Relaxed crystal structures

LiNbO3 (R-3), relaxed in HSE06:
{"group": "R-3", "cell": {"a": 5.221, "c": 15.16}, "sites": [["Li", "3a", 0, 0, 0], ["Li", "3b", 0, 0, 0.5], ["Nb", "6c", 0, 0, 0.1919], ["O", "18f", 0.3533, 0.042, 0.2361]]}

LiNbO3 (P-3), relaxed in HSE06:
{"group": "P-3", "cell": {"a": 5.195, "c": 4.951}, "sites": [["Li", "1a", 0, 0, 0], ["Li", "1b", 0, 0, 0.5], ["Nb", "2d", "1/3", "2/3", 0.0592], ["O", "6g", 0.3497, 0.0059, 0.2083]]}
